Relaxed point defects in BeGaPSe (R3m)

Each is one defect in a periodic cell, named by the atoms that it adds and removes. Nearby atoms may have rearranged, and its site needn't be the most stable one. Unless it was free, the lattice is the bulk crystal's, which may come from another functional.

One interstitial P atom (Be12Ga12P13Se12, charge +3), loosely relaxed in r2SCAN+rVV10:
49
Lattice="-7.5351 2.1752 -6.1171 -1.8838 -7.6132 -6.1171 -9.4189 1.0876 6.1171" pbc="T T T"
Be -9.402 -5.431 -12.213
P -9.401 -5.429 -10.067
Ga -9.391 -3.267 -9.195
Se -5.659 -3.266 -6.902
Se -3.744 -6.517 -6.809
Se -13.19 -3.356 -6.779
Se -9.404 -3.256 -6.778
Se -7.516 0.011 -6.808
Be -7.477 -4.32 -6.151
Be -9.384 -1.069 -6.153
Be -15.095 -4.424 -6.084
Be -11.261 -4.373 -6.073
P -15.062 -4.427 -3.952
P -7.445 -4.3 -3.969
P -3.845 -4.32 -3.974
P -5.66 -1.176 -3.974
P -13.263 -1.133 -4.047
P -9.593 -0.999 -4.028
P -11.313 1.98 -4.028
P -11.231 -4.321 -3.937
P -17.009 -1.049 -3.95
Ga -15.143 -2.225 -3.25
Ga -11.406 -2.166 -3.17
Ga -13.225 0.99 -3.168
Ga -5.655 -5.807 -3.078
Ga -13.122 -5.378 -3.138
Ga -9.41 -5.437 -3.052
Ga -7.857 -2 -3.08
Ga -3.464 -2.002 -3.132
Ga -9.37 1.116 -3.131
Ga -5.642 1.107 -3.08
P -5.666 -3.275 -3.004
Se -11.338 -2.163 -0.719
Se -7.614 -2.133 -0.662
Se -3.725 -2.149 -0.731
Se -13.188 1.05 -0.718
Se -9.399 1.101 -0.716
Se -5.639 1.093 -0.663
Se -9.402 -5.428 -0.647
Be -5.676 -3.278 -0.105
Be -13.232 -3.238 -0.048
Be -9.492 -3.246 0.034
Be -15.069 -0.051 -0.047
Be -11.284 0.007 -0.047
Be -7.536 0.046 0.043
Be -3.733 0.023 -0.036
P -11.124 0.098 2.084
P -7.471 0.042 2.179
Ga -9.33 -1.069 2.979

One interstitial P atom (Be12Ga12P13Se12, charge -1), loosely relaxed in r2SCAN+rVV10:
49
Lattice="-7.5351 2.1752 -6.1171 -1.8838 -7.6132 -6.1171 -9.4189 1.0876 6.1171" pbc="T T T"
P -9.359 -5.38 -10.07
Ga -9.393 -3.215 -9.25
Se -3.645 -6.384 -6.817
Se -9.292 -3.223 -6.798
Se -11.874 -1.219 -6.842
Se -7.279 0.043 -6.818
Se -13.4 -3.528 -6.743
Se -5.644 -3.286 -6.728
Be -18.769 -4.3 -6.086
Be -11.272 -4.269 -6.101
Be -9.208 -0.89 -6.145
Be -15.206 -4.49 -6.022
Be -7.507 -4.365 -6.044
Be -5.541 -1.127 -6.029
Be -13.675 -1.292 -5.87
P -11.25 -4.272 -3.968
P -9.348 -1.015 -3.995
P -15.077 -4.344 -3.887
P -7.494 -4.322 -3.903
P -3.699 -4.246 -3.921
P -5.564 -1.083 -3.881
P -16.938 -1.047 -3.918
P -11.248 2.249 -3.938
P -13.268 -1.069 -3.818
Ga -11.266 -2.084 -3.258
Ga -13.123 -5.367 -3.186
Ga -9.39 -5.381 -3.156
Ga -7.492 -2.142 -3.153
Ga -13.138 1.146 -3.173
Ga -9.357 1.15 -3.214
Ga -5.593 -5.363 -3.092
Ga -3.555 -2.017 -3.145
Ga -5.643 1.09 -3.123
Ga -15.111 -2.175 -3.05
P -3.046 -1.64 -0.898
Se -9.318 1.166 -0.752
Se -9.415 -5.397 -0.687
Se -11.276 -2.094 -0.741
Se -7.665 -2.134 -0.674
Se -13.144 1.029 -0.692
Se -5.616 1.087 -0.666
Be -11.164 0.083 -0.056
Be -7.498 0.04 0.045
Be -3.652 0.138 0.038
Be -13.099 -3.17 0.053
Be -9.48 -3.212 0.052
P -11.136 0.112 2.048
P -7.476 0.061 2.176
Ga -9.338 -1.037 2.949

One interstitial P atom (Be12Ga12P13Se12, charge -3), loosely relaxed in r2SCAN+rVV10:
49
Lattice="-7.5351 2.1752 -6.1171 -1.8838 -7.6132 -6.1171 -9.4189 1.0876 6.1171" pbc="T T T"
P -9.37 -5.374 -10.085
Ga -9.444 -3.215 -9.272
Se -3.625 -6.37 -6.859
Se -13.26 -3.348 -6.828
Se -9.461 -3.286 -6.807
Se -5.69 -3.258 -6.699
Be -15.084 -4.393 -6.087
Be -11.301 -4.358 -6.123
Be -7.554 -4.38 -6.054
Be -18.653 -4.291 -6.089
Be -9.933 -1.14 -6.113
Be -13.648 -1.281 -5.884
P -11.268 2.154 -4.082
P -11.29 -4.308 -3.985
P -9.426 -1.074 -4.015
P -15.103 -4.323 -3.929
P -7.539 -4.346 -3.93
P -3.767 -4.28 -3.93
P -17.011 -0.961 -3.863
P -13.34 -1.146 -3.803
P -5.506 -1.14 -3.79
Ga -13.217 1.117 -3.271
Ga -9.372 1.119 -3.299
Ga -5.624 -5.459 -3.229
Ga -13.173 -5.428 -3.24
Ga -9.425 -5.419 -3.172
Ga -11.32 -2.137 -3.199
Ga -7.509 -2.147 -3.205
Ga -5.656 1.069 -3.154
Ga -3.518 -2.092 -3.054
Ga -15.213 -2.169 -3.025
P -1.962 -1.862 -1.407
Se -13.033 1.097 -0.806
Se -9.296 1.143 -0.843
Se -9.353 -5.302 -0.694
Se -11.33 -2.111 -0.729
Se -7.71 -2.136 -0.695
Se -5.572 1.062 -0.694
Se -16.271 1.246 -0.517
Se -4.415 -2.429 -0.355
Be -11.151 0.124 -0.237
Be -3.427 -0.355 -0.15
Be -13.173 -3.198 0.043
Be -7.489 0.046 0.026
Be -9.509 -3.164 0.097
Be -14.751 0 0.215
P -11.252 0.149 1.793
P -7.611 0.025 2.166
Ga -9.616 -0.923 3.125

One interstitial P atom (Be12Ga12P13Se12, charge +2, atomic moments summing to 0.6 μB), loosely relaxed in r2SCAN+rVV10:
49
Lattice="-7.5351 2.1752 -6.1171 -1.8838 -7.6132 -6.1171 -9.4189 1.0876 6.1171" pbc="T T T"
Be -9.407 -5.432 -12.198
P -9.412 -5.435 -10.057
Ga -9.416 -3.26 -9.22
Se -5.656 -3.268 -6.88
Se -3.75 -6.519 -6.806
Se -13.192 -3.348 -6.773
Se -9.42 -3.258 -6.789
Se -7.519 0.01 -6.805
Be -7.503 -4.333 -6.152
Be -15.086 -4.413 -6.074
Be -11.277 -4.369 -6.062
Be -9.394 -1.071 -6.139
P -7.488 -4.326 -3.986
P -3.8 -4.317 -3.983
P -13.257 -1.129 -4.041
P -5.633 -1.137 -3.984
P -9.57 -1.016 -4.012
P -11.313 2.005 -4.013
P -15.065 -4.412 -3.94
P -11.253 -4.317 -3.927
P -17.003 -1.058 -3.943
P -5.681 -3.281 -3.171
Ga -15.131 -2.212 -3.234
Ga -11.394 -2.159 -3.171
Ga -3.477 -2.014 -3.153
Ga -13.214 0.999 -3.169
Ga -5.653 -5.772 -3.078
Ga -13.133 -5.374 -3.136
Ga -9.416 -5.438 -3.069
Ga -7.823 -2.013 -3.077
Ga -9.378 1.109 -3.139
Ga -5.648 1.086 -3.103
Se -11.329 -2.155 -0.716
Se -3.721 -2.15 -0.73
Se -7.612 -2.138 -0.654
Se -13.182 1.054 -0.714
Se -9.396 1.099 -0.711
Se -5.645 1.083 -0.672
Se -9.407 -5.434 -0.647
Be -5.668 -3.273 -0.116
Be -13.212 -3.242 -0.034
Be -9.481 -3.248 0.041
Be -15.065 -0.036 -0.034
Be -11.276 0.014 -0.02
Be -3.74 0.01 -0.022
Be -7.536 0.03 0.057
P -11.117 0.101 2.111
P -7.477 0.024 2.192
Ga -9.33 -1.082 2.98

One interstitial P atom (Be12Ga12P13Se12, charge -2, atomic moments summing to 0.5 μB), relaxed in r2SCAN+rVV10:
49
Lattice="-7.5351 2.1752 -6.1171 -1.8838 -7.6132 -6.1171 -9.4189 1.0876 6.1171" pbc="T T T"
P -9.404 -5.373 -10.096
Ga -9.458 -3.221 -9.271
P -9.128 0.138 -7.164
Se -3.647 -6.366 -6.861
Se -13.26 -3.339 -6.855
Se -9.531 -3.369 -6.805
Se -5.743 -3.232 -6.753
Be -11.368 -4.407 -6.107
Be -7.621 -4.393 -6.089
Be -15.087 -4.346 -6.085
Be -3.815 -4.262 -6.054
Be -9.904 -1.335 -6.001
Be -13.544 -1.23 -6
Be -5.477 -1.11 -5.951
P -11.224 2.133 -4.104
P -7.542 -4.354 -3.959
P -11.318 -4.315 -3.972
P -15.118 -4.309 -3.937
P -3.78 -4.271 -3.925
P -13.286 -1.111 -3.898
P -9.447 -1.121 -3.935
P -17.008 -1 -3.898
P -5.586 -1.095 -3.844
Ga -5.63 -5.473 -3.261
Ga -13.181 1.13 -3.303
Ga -13.203 -5.385 -3.209
Ga -9.431 -5.41 -3.19
Ga -11.343 -2.152 -3.154
Ga -7.516 -2.176 -3.185
Ga -9.378 1.091 -3.234
Ga -15.162 -2.142 -3.095
Ga -5.686 1.109 -3.132
Ga -3.635 -2.111 -2.999
Se -13.134 1.119 -0.784
Se -9.423 1.084 -0.768
Se -9.328 -5.236 -0.711
Se -11.379 -2.119 -0.691
Se -7.671 -2.115 -0.699
Se -5.666 1.122 -0.722
Se -16.283 1.472 -0.693
Se -4.248 -2.38 -0.546
Be -11.289 0.082 -0.103
Be -11.133 -6.261 0.038
Be -2.906 -0.572 -0.002
Be -7.512 0.096 -0.027
Be -9.494 -3.129 0.077
P -11.343 0.128 1.969
P -7.566 0.045 2.102
Ga -9.539 -0.956 2.919

One interstitial Be atom (Be13Ga12P12Se12, charge +2), relaxed in r2SCAN+rVV10:
49
Lattice="-7.5351 2.1752 -6.1171 -1.8838 -7.6132 -6.1171 -9.4189 1.0876 6.1171" pbc="T T T"
P -9.412 -5.43 -10.088
Ga -9.354 -3.284 -9.265
Se -5.635 -3.255 -6.854
Se -3.742 -6.515 -6.82
Se -13.166 -3.256 -6.796
Se -9.411 -3.242 -6.821
Se -7.512 0.015 -6.818
Be -15.051 -4.357 -6.107
Be -11.276 -4.353 -6.099
Be -7.551 -4.361 -6.132
Be -18.808 -4.334 -6.113
Be -13.159 -1.073 -6.104
Be -9.385 -1.067 -6.097
Be -5.649 -3.254 -4.571
P -15.037 -4.376 -3.961
P -11.268 -4.325 -3.96
P -7.489 -4.325 -3.952
P -13.152 -1.067 -3.962
P -9.423 -1.065 -3.955
P -16.961 -1.045 -3.962
P -11.283 2.16 -3.956
P -3.768 -4.324 -3.942
P -5.626 -1.1 -3.94
Ga -15.062 -2.169 -3.362
Ga -13.136 -5.416 -3.162
Ga -11.291 -2.168 -3.161
Ga -13.171 1.094 -3.161
Ga -9.398 1.099 -3.153
Ga -5.639 1.16 -3.152
Ga -9.442 -5.451 -3.144
Ga -5.629 -5.511 -3.099
Ga -7.587 -2.12 -3.098
Ga -3.665 -2.119 -3.102
Se -9.388 -5.422 -0.702
Se -11.282 -2.155 -0.705
Se -7.518 -2.161 -0.679
Se -3.742 -2.161 -0.685
Se -13.157 1.092 -0.705
Se -9.399 1.098 -0.706
Se -5.628 1.082 -0.707
Be -13.12 -3.272 -0.005
Be -9.414 -3.245 0.01
Be -11.274 0.015 0.018
Be -7.523 0.023 0.019
Be -3.732 0.018 0.02
Be -15.043 0.057 -0.003
P -11.248 0.029 2.161
P -7.493 0.017 2.159
Ga -9.372 -1.055 2.959

One interstitial Ga atom (Be12Ga13P12Se12, charge +3), loosely relaxed in r2SCAN+rVV10:
49
Lattice="-7.5351 2.1752 -6.1171 -1.8838 -7.6132 -6.1171 -9.4189 1.0876 6.1171" pbc="T T T"
Be -9.41 -5.435 -12.202
P -9.448 -5.456 -10.058
Ga -9.29 -3.339 -9.197
Se -5.663 -3.272 -6.909
Se -3.762 -6.549 -6.796
Se -9.442 -3.26 -6.779
Se -7.549 0.014 -6.796
Se -13.19 -3.273 -6.75
Be -15.077 -4.381 -6.089
Be -11.306 -4.379 -6.067
Be -7.62 -4.402 -6.097
Be -13.175 -1.084 -6.087
Be -9.405 -1.079 -6.072
Ga -5.635 -3.251 -4.542
P -13.155 -1.069 -3.952
P -15.046 -4.389 -3.945
P -7.551 -4.362 -3.886
P -3.727 -4.389 -3.89
P -11.295 -4.333 -3.931
P -16.976 -1.05 -3.948
P -9.46 -1.071 -3.936
P -5.659 -1.033 -3.889
P -11.304 2.124 -3.935
Ga -15.062 -2.17 -3.431
Ga -9.537 -5.507 -3.073
Ga -13.154 -5.433 -3.13
Ga -11.316 -2.181 -3.134
Ga -13.198 1.08 -3.133
Ga -9.43 1.076 -3.103
Ga -5.651 1.241 -3.079
Ga -5.641 -5.583 -3.031
Ga -7.651 -2.095 -3.028
Ga -3.643 -2.107 -3.04
Se -9.416 -5.439 -0.659
Se -11.301 -2.166 -0.688
Se -13.175 1.082 -0.687
Se -9.423 1.082 -0.672
Se -5.657 1.062 -0.663
Se -7.543 -2.177 -0.631
Se -3.763 -2.176 -0.649
Be -13.089 -3.327 -0.001
Be -9.447 -3.257 0.027
Be -11.298 0 0.032
Be -3.751 0.002 0.046
Be -15.074 0.116 0.001
Be -7.558 0.007 0.05
P -11.259 0.023 2.169
P -7.517 -0.004 2.187
Ga -9.397 -1.066 2.987

One interstitial Ga atom (Be12Ga13P12Se12, charge +1), loosely relaxed in r2SCAN+rVV10:
49
Lattice="-7.5351 2.1752 -6.1171 -1.8838 -7.6132 -6.1171 -9.4189 1.0876 6.1171" pbc="T T T"
Be -9.408 -5.435 -12.2
P -9.411 -5.432 -10.06
Ga -9.408 -3.268 -9.257
Se -3.748 -6.51 -6.805
Se -13.2 -3.405 -6.764
Se -9.419 -3.261 -6.803
Se -5.672 -3.274 -6.814
Se -7.511 0.004 -6.807
Be -15.103 -4.407 -6.06
Be -11.274 -4.369 -6.056
Be -7.542 -4.358 -6.096
Be -3.78 -4.338 -6.11
Be -13.212 -1.105 -6.053
Be -9.37 -1.082 -6.11
Be -5.645 -1.105 -6.108
P -3.746 -4.359 -3.957
P -5.649 -1.065 -3.955
P -9.513 -1.039 -3.98
P -11.302 2.061 -3.981
P -15.074 -4.375 -3.929
P -7.563 -4.371 -3.949
P -11.286 -4.335 -3.92
P -16.97 -1.087 -3.923
P -13.224 -1.112 -3.929
Ga -3.59 -2.071 -3.282
Ga -5.657 -5.612 -3.239
Ga -15.102 -2.202 -3.163
Ga -7.685 -2.102 -3.234
Ga -13.169 -5.391 -3.141
Ga -9.434 -5.446 -3.12
Ga -11.34 -2.177 -3.146
Ga -13.204 1.053 -3.15
Ga -9.379 1.104 -3.149
Ga -5.653 1.101 -3.14
Ga -5.628 -3.255 -2.302
Se -9.418 -5.438 -0.67
Se -11.322 -2.162 -0.692
Se -3.646 -2.108 -0.702
Se -13.18 1.062 -0.694
Se -9.391 1.104 -0.711
Se -5.649 1.08 -0.685
Se -7.664 -2.121 -0.644
Be -11.262 0.02 -0.007
Be -3.736 0.036 0.006
Be -9.484 -3.265 0.063
Be -7.538 0.031 0.061
P -11.164 0.076 2.125
P -7.511 0.006 2.197
Ga -9.365 -1.101 2.974

One interstitial Ga atom (Be12Ga13P12Se12, charge +2, atomic moments summing to 0.7 μB), relaxed in r2SCAN+rVV10:
49
Lattice="-7.5351 2.1752 -6.1171 -1.8838 -7.6132 -6.1171 -9.4189 1.0876 6.1171" pbc="T T T"
Be -9.414 -5.437 -12.196
P -9.401 -5.427 -10.056
Ga -9.388 -3.268 -9.233
Se -3.758 -6.522 -6.799
Se -13.185 -3.356 -6.795
Se -9.4 -3.267 -6.784
Se -5.653 -3.267 -6.812
Se -7.525 0.003 -6.799
Be -15.109 -4.391 -6.063
Be -11.252 -4.365 -6.058
Be -7.5 -4.333 -6.085
Be -3.783 -4.342 -6.104
Be -9.387 -1.096 -6.126
Be -5.651 -1.11 -6.106
Be -13.207 -1.102 -6.044
P -9.55 -1.014 -3.995
P -11.302 2.022 -3.997
P -15.065 -4.377 -3.93
P -7.532 -4.352 -3.912
P -3.76 -4.369 -3.928
P -11.274 -4.335 -3.923
P -16.968 -1.076 -3.929
P -13.236 -1.117 -3.928
P -5.662 -1.077 -3.93
Ga -3.579 -2.067 -3.288
Ga -5.648 -5.671 -3.237
Ga -15.114 -2.206 -3.164
Ga -7.732 -2.06 -3.238
Ga -13.161 -5.391 -3.135
Ga -9.428 -5.446 -3.099
Ga -11.355 -2.181 -3.14
Ga -13.213 1.044 -3.139
Ga -9.366 1.117 -3.133
Ga -5.643 1.113 -3.12
Ga -5.652 -3.266 -2.411
Se -9.422 -5.443 -0.664
Se -11.317 -2.169 -0.686
Se -7.614 -2.131 -0.679
Se -3.716 -2.148 -0.734
Se -13.186 1.069 -0.685
Se -9.397 1.097 -0.705
Se -5.644 1.102 -0.67
Be -11.275 0.013 -0.011
Be -3.757 0.028 -0.01
Be -9.472 -3.281 0.054
Be -7.52 0.048 0.059
P -11.163 0.077 2.122
P -7.505 0.014 2.195
Ga -9.361 -1.095 2.982

Se in place of one Ga atom (Be12Ga11P12Se13, charge +1), loosely relaxed in r2SCAN+rVV10:
48
Lattice="-7.5351 2.1752 -6.1171 -1.8838 -7.6132 -6.1171 -9.4189 1.0876 6.1171" pbc="T T T"
Be -9.416 -5.44 -12.081
P -9.425 -5.447 -9.969
Ga -9.417 -3.243 -9.295
Se -3.742 -6.542 -6.768
Se -13.229 -3.267 -6.832
Se -5.635 -3.258 -6.835
Se -9.43 -3.249 -6.837
Se -7.533 0.024 -6.768
Be -11.314 -4.35 -6.201
Be -7.526 -4.35 -6.245
Be -3.772 -4.358 -6.09
Be -13.185 -1.091 -6.098
Be -9.422 -1.08 -6.094
Be -5.658 -1.095 -6.089
Be -15.086 -4.354 -6.007
P -11.334 -4.327 -4.055
P -7.476 -4.318 -4.117
P -15 -4.372 -3.885
P -3.784 -4.344 -3.95
P -13.195 -1.097 -3.945
P -9.421 -1.074 -3.949
P -5.651 -1.109 -3.949
P -16.933 -1.025 -3.882
P -11.289 2.162 -3.949
Se -9.374 -5.417 -3.291
Ga -5.643 -5.468 -3.169
Ga -15.075 -2.185 -3.164
Ga -7.554 -2.155 -3.167
Ga -3.772 -2.181 -3.15
Ga -5.627 1.075 -3.176
Ga -13.152 -5.485 -3.089
Ga -11.278 -2.143 -3.127
Ga -13.142 1.087 -3.125
Ga -9.417 1.087 -3.126
Se -11.301 -2.196 -0.678
Se -7.557 -2.216 -0.714
Se -3.775 -2.185 -0.694
Se -13.201 1.091 -0.678
Se -9.451 1.065 -0.688
Se -5.64 1.064 -0.718
Se -9.441 -5.455 -0.302
Be -7.536 -0.018 -0.084
Be -11.321 -0.015 0.041
Be -3.758 -0.014 0.024
Be -9.428 -3.281 0.113
P -7.525 -0.045 2.062
P -11.309 -0.01 2.182
Ga -9.436 -1.041 3.03

Se in place of one Ga atom (Be12Ga11P12Se13, charge +2, atomic moments summing to 0.6 μB), relaxed in r2SCAN+rVV10:
48
Lattice="-7.5351 2.1752 -6.1171 -1.8838 -7.6132 -6.1171 -9.4189 1.0876 6.1171" pbc="T T T"
P -9.392 -5.428 -10.019
Ga -9.429 -3.24 -9.285
Se -3.754 -6.534 -6.793
Se -13.206 -3.266 -6.81
Se -9.426 -3.252 -6.831
Se -5.652 -3.268 -6.809
Se -7.532 0.009 -6.792
Be -11.292 -4.356 -6.185
Be -7.546 -4.361 -6.199
Be -3.779 -4.357 -6.086
Be -13.177 -1.085 -6.093
Be -9.426 -1.084 -6.102
Be -5.66 -1.1 -6.088
Be -15.032 -4.383 -6.037
Be -7.57 2.151 -6.033
P -11.335 -4.316 -4.026
P -7.497 -4.332 -4.043
P -9.416 -1.072 -3.956
P -11.281 2.162 -3.954
P -15.031 -4.365 -3.903
P -3.793 -4.348 -3.946
P -16.943 -1.054 -3.903
P -13.21 -1.103 -3.943
P -5.659 -1.117 -3.948
Se -9.4 -5.431 -3.26
Ga -9.397 1.093 -3.159
Ga -5.633 1.061 -3.166
Ga -13.171 -5.486 -3.112
Ga -5.633 -5.485 -3.14
Ga -15.085 -2.188 -3.137
Ga -3.776 -2.183 -3.148
Ga -11.279 -2.118 -3.119
Ga -7.562 -2.142 -3.141
Ga -13.121 1.076 -3.118
Se -11.308 -2.187 -0.678
Se -7.545 -2.195 -0.693
Se -3.772 -2.182 -0.696
Se -13.194 1.082 -0.678
Se -9.431 1.077 -0.705
Se -5.639 1.069 -0.713
Se -9.422 -5.444 -0.344
Be -7.531 0.008 -0.068
Be -11.303 -0.005 0.032
Be -3.762 -0.015 0.017
Be -9.425 -3.219 0.079
P -7.517 -0.051 2.09
P -11.31 -0.011 2.174
Ga -9.446 -1.058 3.007

P in place of one Be atom (Be11Ga12P13Se12, charge +3), loosely relaxed in r2SCAN+rVV10:
48
Lattice="-7.5351 2.1752 -6.1171 -1.8838 -7.6132 -6.1171 -9.4189 1.0876 6.1171" pbc="T T T"
P -9.431 -5.44 -12.16
P -9.418 -5.435 -10.003
Ga -9.433 -3.156 -9.264
Se -3.776 -6.504 -6.81
Se -13.214 -3.264 -6.812
Se -9.414 -3.264 -6.823
Se -5.664 -3.269 -6.804
Se -7.523 -0.012 -6.811
Be -11.314 -4.34 -6.115
Be -7.54 -4.349 -6.068
Be -13.216 -1.101 -6.079
Be -14.986 -4.429 -6.031
Be -9.525 -1.114 -6.044
P -11.299 -4.318 -3.97
P -15.056 -4.334 -3.903
P -7.535 -4.348 -3.923
P -3.795 -4.336 -3.918
P -16.935 -1.085 -3.903
P -13.186 -1.084 -3.945
P -9.42 -1.113 -3.932
P -5.659 -1.111 -3.92
P -11.323 2.19 -3.934
Ga -13.143 -5.453 -3.283
Ga -9.44 -5.447 -3.291
Ga -11.318 -2.162 -3.16
Ga -9.517 1.031 -3.157
Ga -13.186 1.074 -3.165
Ga -5.667 -5.439 -3.142
Ga -15.039 -2.157 -3.145
Ga -7.547 -2.185 -3.142
Ga -3.77 -2.169 -3.138
Ga -5.568 1.029 -3.148
Se -9.42 -5.438 -0.685
Se -11.298 -2.156 -0.696
Se -7.555 -2.197 -0.695
Se -3.793 -2.19 -0.688
Se -13.171 1.084 -0.699
Se -9.402 1.099 -0.714
Se -5.652 1.097 -0.705
Be -11.286 0.012 0.01
Be -7.534 -0.012 0.001
Be -9.446 -3.156 0.085
Be -13.15 -3.134 0.09
Be -3.849 -0.08 0.072
Be -14.943 -0.03 0.089
P -7.51 -0.008 2.146
P -11.323 -0.01 2.157
Ga -9.412 -1.045 2.831

P in place of one Ga atom (Be12Ga11P13Se12, charge +2), loosely relaxed in r2SCAN+rVV10:
48
Lattice="-7.5351 2.1752 -6.1171 -1.8838 -7.6132 -6.1171 -9.4189 1.0876 6.1171" pbc="T T T"
P -9.372 -5.415 -10.101
Ga -9.43 -3.244 -9.303
Se -3.785 -6.525 -6.818
Se -13.149 -3.277 -6.769
Se -9.411 -3.259 -6.828
Se -5.688 -3.287 -6.79
Se -7.538 -0.023 -6.819
Be -14.991 -4.398 -6.101
Be -11.226 -4.382 -6.113
Be -7.579 -4.38 -6.103
Be -3.799 -4.356 -6.079
Be -13.175 -1.085 -6.067
Be -9.429 -1.091 -6.093
Be -5.668 -1.117 -6.077
P -15.046 -4.359 -3.958
P -16.945 -1.07 -3.959
P -11.209 -4.387 -3.905
P -7.614 -4.402 -3.88
P -3.809 -4.354 -3.937
P -13.21 -1.104 -3.92
P -9.417 -1.071 -3.946
P -5.675 -1.128 -3.935
P -11.282 2.162 -3.944
P -9.411 -5.437 -3.157
Ga -9.369 1.11 -3.187
Ga -5.638 1.062 -3.184
Ga -13.177 -5.479 -3.144
Ga -5.638 -5.493 -3.109
Ga -15.098 -2.195 -3.14
Ga -3.782 -2.187 -3.147
Ga -11.28 -2.125 -3.117
Ga -7.576 -2.146 -3.108
Ga -13.128 1.078 -3.117
Se -9.407 -5.434 -0.798
Se -11.322 -2.175 -0.678
Se -3.775 -2.183 -0.686
Se -7.524 -2.143 -0.652
Se -13.191 1.064 -0.678
Se -9.417 1.086 -0.71
Se -5.642 1.085 -0.709
Be -9.417 -3.181 0.014
Be -11.295 0 0.029
Be -3.773 -0.013 0.026
Be -0.061 -0.04 -0.007
Be -7.523 0.076 0.004
P -11.315 -0.012 2.167
P -7.516 0.095 2.212
Ga -9.444 -1.066 2.973

P in place of one Ga atom (Be12Ga11P13Se12, charge +1, atomic moments summing to 0.6 μB), relaxed in r2SCAN+rVV10:
48
Lattice="-7.5351 2.1752 -6.1171 -1.8838 -7.6132 -6.1171 -9.4189 1.0876 6.1171" pbc="T T T"
Be -9.412 -5.438 -12.154
P -9.391 -5.427 -10.028
Ga -9.43 -3.237 -9.293
Se -3.75 -6.537 -6.794
Se -13.197 -3.272 -6.8
Se -9.421 -3.252 -6.831
Se -5.667 -3.275 -6.807
Se -7.533 0.015 -6.794
Be -11.277 -4.365 -6.152
Be -7.555 -4.366 -6.154
Be -3.783 -4.358 -6.088
Be -13.181 -1.088 -6.084
Be -9.419 -1.082 -6.092
Be -5.663 -1.103 -6.088
Be -15.057 -4.363 -6.039
P -11.22 -4.387 -3.986
P -7.603 -4.393 -3.987
P -15.02 -4.373 -3.907
P -3.807 -4.353 -3.947
P -13.202 -1.098 -3.935
P -9.419 -1.073 -3.947
P -5.67 -1.128 -3.946
P -16.942 -1.041 -3.907
P -11.283 2.16 -3.945
P -9.402 -5.432 -3.281
Ga -15.086 -2.191 -3.15
Ga -3.779 -2.186 -3.155
Ga -9.388 1.097 -3.155
Ga -5.631 1.057 -3.175
Ga -13.139 -5.473 -3.125
Ga -5.667 -5.474 -3.145
Ga -11.281 -2.157 -3.136
Ga -7.571 -2.178 -3.142
Ga -13.156 1.095 -3.136
Se -11.307 -2.19 -0.68
Se -7.545 -2.185 -0.68
Se -3.769 -2.18 -0.693
Se -13.199 1.086 -0.68
Se -9.437 1.074 -0.702
Se -5.638 1.074 -0.714
Se -9.412 -5.438 -0.526
Be -11.313 -0.01 0.034
Be -7.532 0.025 -0.036
Be -3.758 -0.009 0.026
Be -9.42 -3.251 0.078
P -7.522 0.084 2.13
P -11.311 -0.012 2.177
Ga -9.419 -1.037 2.993

Be in place of one Se atom (Be13Ga12P12Se11, charge +2), loosely relaxed in r2SCAN+rVV10:
48
Lattice="-7.5351 2.1752 -6.1171 -1.8838 -7.6132 -6.1171 -9.4189 1.0876 6.1171" pbc="T T T"
P -9.349 -5.402 -10.201
Ga -9.494 -3.244 -9.275
Se -3.784 -6.513 -6.915
Se -7.532 -0.028 -6.917
Se -13.154 -3.272 -6.823
Se -9.416 -3.268 -6.837
Se -5.692 -3.291 -6.812
Be -14.889 -4.46 -6.162
Be -11.237 -4.392 -6.075
Be -13.194 -1.094 -6.114
Be -9.432 -1.082 -6.142
Be -7.594 -4.386 -6.036
Be -16.982 -3.291 -5.025
P -15.153 -4.322 -4.03
P -3.796 -4.346 -3.998
P -16.967 -1.184 -4.03
P -13.181 -1.086 -3.976
P -9.392 -1.091 -4.003
P -5.662 -1.119 -4
P -11.287 2.2 -4
P -11.212 -4.384 -3.895
P -7.633 -4.408 -3.835
Ga -13.133 -5.45 -3.272
Ga -5.671 -5.423 -3.193
Ga -11.29 -2.174 -3.234
Ga -7.535 -2.201 -3.195
Ga -3.774 -2.179 -3.207
Ga -5.669 1.007 -3.157
Ga -13.173 1.095 -3.231
Ga -9.447 1.067 -3.243
Ga -15.028 -2.157 -3.138
Ga -9.451 -5.469 -2.681
Se -11.315 -2.16 -0.757
Se -13.183 1.071 -0.756
Se -9.392 1.102 -0.767
Se -3.776 -2.183 -0.75
Se -7.522 -2.139 -0.708
Se -5.649 1.091 -0.72
Be -11.297 0.006 -0.058
Be -13.188 -3.264 -0.021
Be -9.42 -3.013 -0.028
Be -15.07 -0.007 -0.024
Be -3.765 -0.019 -0.023
Be -7.533 0.079 0.04
P -11.32 -0.013 2.08
P -7.516 0.085 2.218
Ga -9.4 -1.044 2.844
Be -9.505 1.032 5.972
